Relaxed structures: Al0.5625Ga0.4375P/AlAs0.125P0.875 on Al0.5625Ga0.4375P(001)

Each layer is strained to the substrate's lattice, and an alloy is one quasirandom cell.

Bulk AlAs0.125P0.875, strained in its (001) plane (AlAs0.125P0.875), relaxed in r2SCAN+rVV10:
{"group": "C2", "cell": {"a": 10.902, "b": 10.902, "c": 11.048, "beta": 90.0}, "sites": [["Al", "2a", 0, 0.2554, 0], ["Al", "2a", 0, 0.7497, 0], ["Al", "2b", 0, 0.25, 0.5], ["Al", "2b", 0, 0.7492, 0.5], ["Al", "4c", 0.0003, 0.5006, 0.7491], ["Al", "4c", 0.0027, 0.9973, 0.7466], ["Al", "4c", 0.247, 0.7523, 0.7459], ["Al", "4c", 0.2472, 0.4975, 0.0033], ["Al", "4c", 0.2496, 0.5004, 0.5008], ["Al", "4c", 0.2498, 0.7498, 0.2501], ["As", "4c", 0.1259, 0.1248, 0.126], ["P", "4c", 0.1241, 0.6251, 0.126], ["P", "4c", 0.1241, 0.6249, 0.624], ["P", "4c", 0.1248, 0.376, 0.3761], ["P", "4c", 0.1249, 0.874, 0.8741], ["P", "4c", 0.1251, 0.8741, 0.376], ["P", "4c", 0.1252, 0.376, 0.8738], ["P", "4c", 0.1259, 0.1251, 0.6239]]}

A superlattice of the two layers (37 Al, 4 As, 11 Ga and 44 P atoms), relaxed in r2SCAN:
96
Lattice="7.7089 0 0 0 7.7089 0 0 0 32.937" pbc="T T T"
Ga 3.868 3.893 0.718
Al 7.701 3.86 0.678
Al 0 7.704 0.669
Al 3.855 7.664 0.709
P 1.92 3.861 2.048
P 5.794 3.862 2.066
P 1.918 7.7 2.051
P 5.791 7.7 2.053
Al 1.928 1.929 3.407
Ga 5.782 1.927 3.413
Ga 1.919 5.776 3.422
Ga 5.791 5.781 3.428
P 0.002 1.927 4.774
P 3.854 1.925 4.772
P 0.001 5.783 4.792
P 3.854 5.784 4.775
Al -0.001 0.004 6.145
Al 3.856 0 6.138
Ga 3.856 3.856 6.132
Ga 7.707 3.853 6.139
P 1.93 0.001 7.501
P 5.779 0 7.503
P 1.929 3.853 7.499
P 5.78 3.851 7.501
Al 1.929 1.928 8.863
Al 5.78 1.927 8.869
Al 1.927 5.78 8.86
Ga 5.779 5.776 8.863
P 0.002 1.927 10.229
P 3.853 1.927 10.229
P 0.001 5.782 10.226
P 3.852 5.783 10.227
Al 3.855 0 11.594
Al 0.004 3.856 11.587
Ga 3.852 3.857 11.59
Al 0 7.707 11.595
P 5.781 3.854 12.938
P 1.929 0 12.958
P 5.78 0.001 12.956
P 1.928 3.853 12.957
Al 1.929 1.927 14.325
Ga 5.779 1.938 14.309
Ga 1.933 5.779 14.32
Ga 5.775 5.77 14.304
P 3.862 1.937 15.687
P 7.701 1.938 15.682
P 3.863 5.772 15.686
P 7.699 5.771 15.665
Al 3.898 0 17.031
Al 7.666 7.7 17.013
Al 3.859 3.855 17.069
Al 7.704 3.865 17.053
P 1.919 3.866 18.43
P 5.789 3.866 18.435
As 1.919 7.699 18.428
P 5.79 7.698 18.435
Al 5.823 1.929 19.785
Al 1.884 1.968 19.819
Al 5.785 5.78 19.826
Al 1.925 5.743 19.859
As 3.862 1.933 21.209
P 7.7 1.934 21.214
P 3.862 5.776 21.212
P 7.701 5.776 21.215
Al 3.86 3.894 22.624
Al 7.703 3.857 22.59
Al 0 7.708 22.582
Al 3.854 7.669 22.616
P 1.919 3.861 23.97
P 5.79 3.861 23.97
P 1.919 7.704 23.97
P 5.789 7.704 23.969
Al 1.927 1.928 25.337
Al 5.782 1.933 25.329
Al 1.922 5.782 25.345
Al 5.787 5.777 25.337
P 3.86 1.936 26.703
P 7.703 1.936 26.704
P 3.86 5.774 26.704
P 7.703 5.775 26.703
Al 3.895 0.001 28.057
Al 3.856 3.855 28.091
Al 7.707 3.862 28.083
Al 7.67 7.704 28.05
P 1.921 3.865 29.458
P 5.787 3.863 29.459
As 1.924 7.701 29.465
P 5.787 7.701 29.462
Al 5.824 1.931 30.813
Al 5.782 5.778 30.85
Al 1.883 1.972 30.852
Al 1.927 5.739 30.89
As 3.864 1.928 32.239
P 7.698 1.935 32.244
P 3.865 5.774 32.24
P 7.698 5.776 32.237
